Relaxed structures from a DFT study of Sc on Mo's site at the 1/2⟨111⟩ 71° mixed dislocation in Mo (Im-3m)

They can include metastable forms and reference structures, such as a clean host or a free molecule. Learned potentials proposed many of the starting structures, and made any amorphous part.

The defect in the dipole's cell (Mo608Sc), relaxed in PBEsol with the first 426 atoms held:
609
Lattice="37.2058 0 -0.4518 1.2365 31.0146 0.4354 0 0 8.1315" pbc="T T T"
Mo 36.503 13.11 -0.17
Mo 32.739 15.192 -0.154
Mo 25.064 1.937 -0.149
Mo 32.927 1.933 -0.083
Mo 28.993 4.07 -0.117
Mo 36.82 4.25 -0.085
Mo 21.181 4.267 -0.144
Mo 25.13 6.333 -0.12
Mo 32.86 6.316 -0.112
Mo 17.371 6.608 -0.111
Mo 28.992 8.49 -0.117
Mo 36.648 8.634 -0.127
Mo 21.357 8.67 -0.1
Mo 32.789 10.741 -0.128
Mo 25.204 10.775 -0.101
Mo 28.992 12.929 -0.115
Mo 21.506 13.174 -0.055
Mo 25.257 15.262 -0.067
Mo 13.905 9.036 0.001
Mo 17.725 11.089 -0.047
Mo 21.602 17.72 0.013
Mo 25.364 19.785 -0.009
Mo 10.41 11.468 0.111
Mo 25.914 24.302 0.098
Mo 22.092 26.64 0.133
Mo 6.924 9.01 0.228
Mo 2.95 15.581 0.2
Mo 26.207 28.594 0.22
Mo 22.271 30.952 0.219
Mo 3.434 6.584 0.337
Mo 3.089 11.046 0.273
Mo 30.236 26.26 0.323
Mo 30.23 30.675 0.32
Mo 3.693 2.279 0.429
Mo 7.634 4.643 0.438
Mo 34.261 28.602 0.422
Mo 38.205 30.953 0.424
Mo 34.562 24.32 0.545
Mo 11.747 2.535 0.604
Mo 19.779 2.158 0.719
Mo 15.888 4.507 0.737
Mo 11.963 6.821 0.708
Mo 35.222 15.301 0.719
Mo 35.098 19.82 0.652
Mo 31.366 21.813 0.748
Mo 27.685 1.873 0.775
Mo 35.569 2.031 0.842
Mo 31.592 4.093 0.797
Mo 23.794 4.17 0.767
Mo 27.705 6.286 0.785
Mo 35.445 6.386 0.794
Mo 19.969 6.503 0.786
Mo 31.546 8.502 0.784
Mo 23.896 8.584 0.795
Mo 16.336 8.886 0.841
Mo 27.727 10.72 0.792
Mo 35.31 10.815 0.764
Mo 20.198 10.967 0.831
Mo 31.505 12.939 0.774
Mo 23.987 13.062 0.827
Mo 27.742 15.172 0.808
Mo 31.481 17.376 0.753
Mo 27.792 19.628 0.838
Mo 20.321 15.509 0.894
Mo 24.059 17.587 0.887
Mo 24.305 22.133 0.948
Mo 9.275 9.206 1.041
Mo 12.848 11.391 0.952
Mo 1.182 26.657 0.961
Mo 5.542 11.198 1.137
Mo 1.664 17.777 1.082
Mo 28.678 24.198 1.081
Mo 24.753 26.512 1.052
Mo 20.862 28.861 1.069
Mo 24.936 30.825 1.146
Mo 6.079 6.699 1.244
Mo 1.978 8.735 1.219
Mo 1.771 13.242 1.159
Mo 28.894 28.484 1.185
Mo 2.253 4.361 1.279
Mo 32.871 30.719 1.268
Mo 2.436 0.066 1.365
Mo 6.379 2.417 1.367
Mo 33.007 26.376 1.351
Mo 36.948 28.74 1.36
Mo 10.405 4.759 1.465
Mo 37.551 19.973 1.516
Mo 37.207 24.435 1.452
Mo 18.37 0.067 1.57
Mo 22.428 2.039 1.639
Mo 14.434 2.425 1.569
Mo 37.691 15.438 1.589
Mo 33.953 17.482 1.607
Mo 33.717 22.009 1.561
Mo 30.302 1.872 1.702
Mo 26.396 4.1 1.68
Mo 34.199 4.157 1.712
Mo 18.549 4.379 1.656
Mo 30.28 6.28 1.691
Mo 22.553 6.41 1.687
Mo 14.726 6.717 1.691
Mo 26.442 8.519 1.693
Mo 34.1 8.553 1.686
Mo 18.83 8.77 1.719
Mo 30.258 10.707 1.687
Mo 22.694 10.862 1.719
Mo 26.483 12.975 1.71
Mo 34.012 13.005 1.66
Mo 30.241 15.144 1.683
Mo 30.231 19.551 1.678
Mo 15.277 11.234 1.798
Mo 19.039 13.299 1.776
Mo 22.786 15.382 1.77
Mo 26.517 17.452 1.752
Mo 22.916 19.93 1.836
Mo 26.736 21.983 1.788
Mo 11.562 9.219 1.891
Mo 23.269 24.411 1.9
Mo 7.973 11.368 1.982
Mo 4.231 13.387 2.03
Mo 27.464 26.366 2.005
Mo 23.527 28.731 1.992
Mo 0.83 6.478 2.149
Mo 4.482 8.855 2.097
Mo 0.609 10.919 2.105
Mo 27.591 30.718 2.084
Mo 1.02 2.149 2.216
Mo 4.919 4.491 2.198
Mo 8.834 6.815 2.218
Mo 31.571 28.487 2.169
Mo 35.532 30.827 2.206
Mo 9.07 2.532 2.331
Mo 31.807 24.203 2.282
Mo 35.722 26.528 2.302
Mo 36.159 22.164 2.403
Mo 17.114 2.289 2.507
Mo 13.177 4.653 2.495
Mo 36.503 13.11 2.54
Mo 36.41 17.632 2.47
Mo 32.668 19.651 2.517
Mo 25.064 1.937 2.562
Mo 32.927 1.933 2.628
Mo 28.993 4.07 2.593
Mo 36.82 4.25 2.625
Mo 21.181 4.267 2.567
Mo 25.13 6.333 2.59
Mo 32.86 6.316 2.599
Mo 17.371 6.608 2.6
Mo 28.992 8.49 2.594
Mo 36.648 8.634 2.584
Mo 21.357 8.67 2.61
Mo 32.789 10.741 2.583
Mo 25.204 10.775 2.61
Mo 28.992 12.929 2.596
Mo 32.739 15.192 2.556
Mo 25.257 15.262 2.644
Mo 28.991 17.365 2.607
Mo 29.079 21.8 2.609
Mo 13.905 9.036 2.712
Mo 17.725 11.089 2.663
Mo 21.506 13.174 2.656
Mo 21.602 17.72 2.723
Mo 25.364 19.785 2.702
Mo 2.414 28.87 2.735
Mo 10.41 11.467 2.822
Mo 25.915 24.302 2.808
Mo 22.092 26.64 2.843
Mo 6.924 9.01 2.939
Mo 2.95 15.581 2.911
Mo 26.207 28.594 2.931
Mo 22.271 30.952 2.93
Mo 3.434 6.584 3.047
Mo 3.089 11.046 2.983
Mo 30.236 26.26 3.034
Mo 30.23 30.675 3.031
Mo 3.693 2.279 3.139
Mo 7.634 4.643 3.148
Mo 34.261 28.602 3.132
Mo 38.205 30.953 3.135
Mo 11.747 2.535 3.315
Mo 34.562 24.32 3.256
Mo 19.779 2.158 3.43
Mo 15.888 4.507 3.448
Mo 11.963 6.821 3.419
Mo 35.222 15.301 3.429
Mo 35.098 19.82 3.363
Mo 27.685 1.873 3.485
Mo 31.592 4.093 3.508
Mo 23.794 4.17 3.477
Mo 27.705 6.286 3.495
Mo 35.445 6.386 3.505
Mo 19.969 6.503 3.497
Mo 31.546 8.502 3.495
Mo 23.896 8.584 3.505
Mo 27.727 10.72 3.502
Mo 35.31 10.815 3.475
Mo 20.198 10.967 3.542
Mo 31.505 12.939 3.485
Mo 23.987 13.062 3.537
Mo 27.742 15.172 3.518
Mo 31.481 17.376 3.464
Mo 27.792 19.628 3.548
Mo 31.366 21.813 3.458
Mo 35.569 2.031 3.553
Mo 16.336 8.886 3.552
Mo 20.321 15.509 3.605
Mo 24.059 17.587 3.598
Mo 12.848 11.391 3.662
Mo 24.305 22.133 3.658
Mo 1.182 26.657 3.671
Mo 9.274 9.205 3.752
Mo 5.542 11.198 3.848
Mo 1.664 17.777 3.792
Mo 28.677 24.197 3.791
Mo 24.753 26.512 3.762
Mo 20.862 28.861 3.78
Mo 1.978 8.735 3.929
Mo 1.771 13.242 3.869
Mo 28.894 28.484 3.895
Mo 24.936 30.825 3.857
Mo 2.253 4.361 3.99
Mo 6.079 6.699 3.954
Mo 32.871 30.719 3.978
Mo 2.436 0.066 4.075
Mo 6.379 2.417 4.078
Mo 33.007 26.376 4.062
Mo 36.948 28.74 4.071
Mo 10.405 4.759 4.176
Mo 37.551 19.973 4.227
Mo 37.207 24.435 4.163
Mo 18.37 0.067 4.28
Mo 22.428 2.039 4.349
Mo 14.434 2.425 4.279
Mo 37.691 15.438 4.299
Mo 33.953 17.482 4.318
Mo 33.717 22.009 4.271
Mo 30.302 1.872 4.413
Mo 26.396 4.1 4.39
Mo 34.199 4.157 4.423
Mo 18.549 4.379 4.367
Mo 30.28 6.28 4.402
Mo 22.553 6.41 4.398
Mo 14.726 6.717 4.402
Mo 26.442 8.519 4.404
Mo 34.1 8.553 4.396
Mo 18.83 8.77 4.429
Mo 30.258 10.707 4.397
Mo 22.694 10.862 4.429
Mo 26.483 12.975 4.42
Mo 34.012 13.005 4.37
Mo 30.241 15.144 4.393
Mo 30.231 19.551 4.388
Mo 15.277 11.234 4.509
Mo 19.039 13.299 4.487
Mo 22.786 15.382 4.48
Mo 26.517 17.452 4.462
Mo 22.916 19.93 4.547
Mo 26.736 21.983 4.498
Mo 11.562 9.219 4.602
Mo 23.269 24.411 4.61
Mo 7.973 11.368 4.693
Mo 4.231 13.387 4.741
Mo 27.464 26.366 4.715
Mo 23.527 28.731 4.703
Mo 4.482 8.855 4.808
Mo 0.609 10.919 4.816
Mo 27.591 30.718 4.794
Mo 1.02 2.149 4.926
Mo 4.919 4.491 4.909
Mo 0.83 6.478 4.86
Mo 8.834 6.815 4.928
Mo 31.571 28.487 4.879
Mo 35.532 30.827 4.917
Mo 9.07 2.532 5.041
Mo 31.806 24.204 4.992
Mo 35.722 26.528 5.012
Mo 36.159 22.164 5.113
Mo 17.114 2.289 5.218
Mo 13.177 4.653 5.205
Mo 36.41 17.632 5.18
Mo 32.668 19.651 5.228
Mo 25.064 1.937 5.272
Mo 32.927 1.933 5.338
Mo 28.993 4.07 5.304
Mo 36.82 4.25 5.336
Mo 21.181 4.267 5.277
Mo 25.13 6.333 5.301
Mo 32.86 6.316 5.309
Mo 17.371 6.608 5.31
Mo 28.992 8.49 5.304
Mo 36.648 8.634 5.294
Mo 21.357 8.67 5.321
Mo 32.788 10.741 5.293
Mo 25.204 10.775 5.32
Mo 28.992 12.929 5.307
Mo 36.503 13.11 5.251
Mo 32.739 15.192 5.267
Mo 28.991 17.365 5.318
Mo 29.079 21.8 5.319
Mo 13.905 9.036 5.422
Mo 17.725 11.089 5.374
Mo 21.506 13.174 5.366
Mo 25.257 15.262 5.354
Mo 21.602 17.721 5.434
Mo 25.364 19.785 5.412
Mo 2.414 28.87 5.445
Mo 10.41 11.467 5.532
Mo 25.914 24.302 5.519
Mo 6.924 9.01 5.649
Mo 2.95 15.581 5.621
Mo 22.092 26.64 5.554
Mo 26.207 28.594 5.641
Mo 22.271 30.952 5.64
Mo 3.089 11.046 5.694
Mo 30.235 26.26 5.744
Mo 30.23 30.675 5.741
Mo 3.693 2.279 5.85
Mo 3.434 6.584 5.758
Mo 34.261 28.602 5.843
Mo 38.205 30.953 5.845
Mo 7.634 4.642 5.859
Mo 11.747 2.535 6.025
Mo 34.561 24.32 5.966
Mo 19.779 2.158 6.14
Mo 11.963 6.821 6.129
Mo 35.222 15.301 6.14
Mo 35.098 19.82 6.073
Mo 27.685 1.873 6.196
Mo 31.592 4.093 6.218
Mo 23.794 4.17 6.188
Mo 15.888 4.507 6.158
Mo 27.705 6.286 6.206
Mo 35.445 6.386 6.215
Mo 19.969 6.503 6.207
Mo 31.546 8.502 6.205
Mo 23.896 8.584 6.216
Mo 27.727 10.72 6.213
Mo 35.31 10.815 6.185
Mo 31.505 12.939 6.195
Mo 23.987 13.062 6.248
Mo 27.742 15.172 6.229
Mo 31.481 17.376 6.174
Mo 31.366 21.813 6.169
Mo 35.569 2.031 6.263
Mo 16.336 8.886 6.262
Mo 20.198 10.967 6.252
Mo 20.321 15.509 6.315
Mo 24.059 17.587 6.308
Mo 27.792 19.628 6.259
Mo 12.848 11.39 6.373
Mo 24.305 22.133 6.369
Mo 1.182 26.657 6.382
Mo 9.274 9.206 6.463
Mo 1.664 17.777 6.503
Mo 28.677 24.197 6.502
Mo 24.753 26.512 6.473
Mo 20.862 28.861 6.49
Mo 1.978 8.735 6.64
Mo 5.542 11.198 6.558
Mo 1.771 13.242 6.58
Mo 28.894 28.484 6.606
Mo 24.936 30.826 6.567
Mo 2.253 4.361 6.7
Mo 6.079 6.699 6.665
Mo 32.871 30.719 6.689
Mo 2.436 0.066 6.786
Mo 6.379 2.417 6.789
Mo 33.007 26.376 6.772
Mo 36.948 28.74 6.781
Mo 10.405 4.758 6.887
Mo 37.551 19.973 6.937
Mo 37.207 24.435 6.873
Mo 18.37 0.067 6.991
Mo 14.434 2.425 6.99
Mo 37.691 15.438 7.009
Mo 33.953 17.482 7.028
Mo 33.717 22.009 6.981
Mo 30.302 1.872 7.124
Mo 22.428 2.039 7.06
Mo 26.396 4.1 7.101
Mo 34.199 4.157 7.134
Mo 18.549 4.379 7.078
Mo 30.28 6.28 7.113
Mo 22.553 6.41 7.109
Mo 14.726 6.717 7.113
Mo 26.442 8.519 7.115
Mo 34.1 8.553 7.107
Mo 18.83 8.77 7.14
Mo 30.258 10.707 7.108
Mo 22.694 10.862 7.14
Mo 26.483 12.975 7.131
Mo 34.012 13.005 7.081
Mo 30.241 15.144 7.104
Mo 30.231 19.551 7.098
Mo 15.277 11.234 7.22
Mo 19.039 13.299 7.198
Mo 22.786 15.382 7.191
Mo 26.517 17.452 7.172
Mo 26.736 21.983 7.208
Mo 11.562 9.219 7.313
Mo 22.916 19.93 7.257
Mo 23.269 24.411 7.32
Mo 7.973 11.368 7.404
Mo 27.464 26.366 7.425
Mo 23.527 28.731 7.413
Mo 4.482 8.855 7.519
Mo 0.609 10.919 7.527
Mo 4.231 13.387 7.452
Mo 27.591 30.718 7.504
Mo 1.02 2.149 7.637
Mo 4.919 4.491 7.62
Mo 0.83 6.478 7.571
Mo 8.834 6.815 7.639
Mo 31.571 28.487 7.589
Mo 35.532 30.827 7.627
Mo 31.807 24.204 7.702
Mo 35.722 26.528 7.722
Mo 9.07 2.532 7.752
Mo 36.159 22.164 7.823
Mo 17.114 2.289 7.929
Mo 13.177 4.653 7.916
Mo 36.41 17.632 7.89
Mo 32.668 19.651 7.938
Mo 28.991 17.365 8.028
Mo 29.078 21.8 8.029
Mo 2.414 28.87 8.156
Mo 14.124 13.565 0.038
Mo 17.856 15.636 0.019
Mo 10.399 15.87 0.105
Mo 21.811 22.249 0.07
Mo 6.688 13.536 0.182
Mo 7.769 0.301 0.521
Mo 15.707 0.196 0.643
Mo 16.583 13.43 0.902
Mo 5.071 28.988 0.946
Mo 9.16 13.641 1.036
Mo 12.899 15.845 0.981
Mo 16.655 17.956 0.963
Mo 9.133 18.072 1.008
Mo 20.444 20.052 0.958
Mo 5.331 20.204 1.025
Mo 12.933 20.261 0.98
Mo 1.454 22.283 1.022
Mo 16.754 22.434 0.987
Mo 9.052 22.514 0.987
Mo 20.673 24.515 1.003
Mo 5.196 24.632 0.995
Mo 12.959 24.77 0.987
Mo 16.847 26.85 1.022
Mo 9.045 26.933 0.984
Mo 12.956 29.146 1.015
Mo 5.418 15.717 1.071
Mo 10.411 0.345 1.469
Mo 19.137 17.843 1.843
Mo 11.65 13.652 1.893
Mo 7.903 15.827 1.944
Mo 15.384 15.757 1.855
Mo 11.65 18.082 1.903
Mo 15.444 20.239 1.89
Mo 7.847 20.273 1.917
Mo 19.283 22.349 1.89
Mo 3.994 22.384 1.915
Sc 11.649 22.53 1.906
Mo 7.774 24.706 1.9
Mo 15.518 24.689 1.909
Mo 3.819 26.769 1.874
Mo 19.462 26.753 1.932
Mo 11.648 26.956 1.906
Mo 7.714 29.086 1.872
Mo 15.577 29.082 1.936
Mo 4.137 17.907 1.959
Mo 5.107 0.194 2.293
Mo 13.051 0.302 2.416
Mo 14.124 13.566 2.748
Mo 17.856 15.636 2.729
Mo 10.4 15.874 2.816
Mo 6.629 18.013 2.839
Mo 14.163 18.035 2.796
Mo 2.825 20.1 2.846
Mo 17.949 20.157 2.78
Mo 10.365 20.274 2.83
Mo 21.814 22.249 2.78
Mo 6.532 22.464 2.82
Mo 14.243 22.496 2.823
Mo 2.603 24.541 2.802
Mo 18.089 24.609 2.811
Mo 10.337 24.775 2.825
Mo 6.441 26.863 2.786
Mo 14.249 26.926 2.827
Mo 10.339 29.147 2.796
Mo 6.687 13.534 2.892
Mo 18.214 28.981 2.86
Mo 7.769 0.302 3.231
Mo 15.705 0.194 3.353
Mo 16.582 13.432 3.612
Mo 9.16 13.64 3.746
Mo 12.9 15.842 3.692
Mo 16.657 17.953 3.673
Mo 9.138 18.083 3.72
Mo 20.445 20.051 3.667
Mo 5.328 20.203 3.736
Mo 12.914 20.297 3.709
Mo 1.457 22.283 3.732
Mo 16.742 22.435 3.7
Mo 9.095 22.516 3.717
Mo 20.674 24.516 3.712
Mo 5.193 24.633 3.706
Mo 12.936 24.733 3.717
Mo 9.052 26.923 3.697
Mo 16.85 26.852 3.733
Mo 5.07 28.988 3.656
Mo 12.957 29.148 3.725
Mo 5.418 15.716 3.78
Mo 10.411 0.344 4.18
Mo 11.65 13.653 4.604
Mo 15.386 15.753 4.567
Mo 19.136 17.844 4.555
Mo 11.655 18.08 4.618
Mo 15.442 20.234 4.604
Mo 7.843 20.276 4.632
Mo 19.291 22.349 4.6
Mo 3.99 22.384 4.627
Mo 7.77 24.702 4.615
Mo 15.518 24.694 4.625
Mo 3.821 26.769 4.585
Mo 19.461 26.752 4.643
Mo 11.653 26.957 4.621
Mo 7.711 29.092 4.582
Mo 15.579 29.085 4.649
Mo 7.9 15.821 4.654
Mo 4.138 17.907 4.67
Mo 11.649 22.529 4.666
Mo 5.109 0.192 5.003
Mo 13.051 0.304 5.126
Mo 17.858 15.634 5.439
Mo 14.124 13.563 5.458
Mo 10.397 15.872 5.524
Mo 6.63 18.011 5.547
Mo 14.16 18.039 5.504
Mo 17.951 20.158 5.488
Mo 10.378 20.3 5.524
Mo 21.811 22.249 5.491
Mo 6.538 22.464 5.528
Mo 14.213 22.499 5.518
Mo 2.601 24.542 5.511
Mo 18.09 24.608 5.519
Mo 10.354 24.75 5.52
Mo 6.441 26.865 5.494
Mo 14.247 26.922 5.534
Mo 10.337 29.148 5.504
Mo 6.688 13.535 5.603
Mo 2.823 20.098 5.556
Mo 18.216 28.982 5.57
Mo 7.769 0.303 5.943
Mo 15.706 0.194 6.065
Mo 16.582 13.431 6.323
Mo 12.901 15.845 6.405
Mo 16.654 17.954 6.386
Mo 9.135 18.076 6.432
Mo 20.446 20.05 6.38
Mo 5.329 20.205 6.449
Mo 12.92 20.287 6.416
Mo 1.457 22.283 6.444
Mo 16.749 22.434 6.411
Mo 9.082 22.516 6.424
Mo 20.675 24.516 6.424
Mo 5.194 24.631 6.419
Mo 12.943 24.744 6.423
Mo 9.047 26.929 6.409
Mo 16.847 26.852 6.446
Mo 5.069 28.989 6.368
Mo 12.958 29.147 6.438
Mo 9.16 13.639 6.458
Mo 5.417 15.715 6.492
Mo 10.411 0.344 6.889
Mo 11.65 13.653 7.313
Mo 15.387 15.752 7.276
Mo 19.136 17.844 7.264
Mo 11.645 18.08 7.319
Mo 15.448 20.242 7.305
Mo 7.848 20.268 7.334
Mo 19.288 22.349 7.309
Mo 3.987 22.384 7.336
Mo 11.649 22.529 7.278
Mo 7.774 24.711 7.316
Mo 15.522 24.685 7.326
Mo 3.82 26.769 7.294
Mo 11.644 26.957 7.323
Mo 7.713 29.089 7.292
Mo 7.901 15.823 7.363
Mo 4.138 17.908 7.379
Mo 19.461 26.752 7.353
Mo 15.581 29.087 7.358
Mo 5.109 0.192 7.714
Mo 13.051 0.303 7.837
Mo 14.157 18.048 8.215
Mo 17.951 20.156 8.2
Mo 10.384 20.31 8.232
Mo 6.545 22.466 8.24
Mo 14.199 22.498 8.225
Mo 2.603 24.541 8.224
Mo 18.092 24.61 8.232
Mo 10.36 24.739 8.226
Mo 6.439 26.865 8.207
Mo 14.242 26.916 8.245
Mo 10.338 29.15 8.217
Mo 6.627 18.011 8.26
Mo 2.824 20.099 8.268
Mo 18.215 28.981 8.282
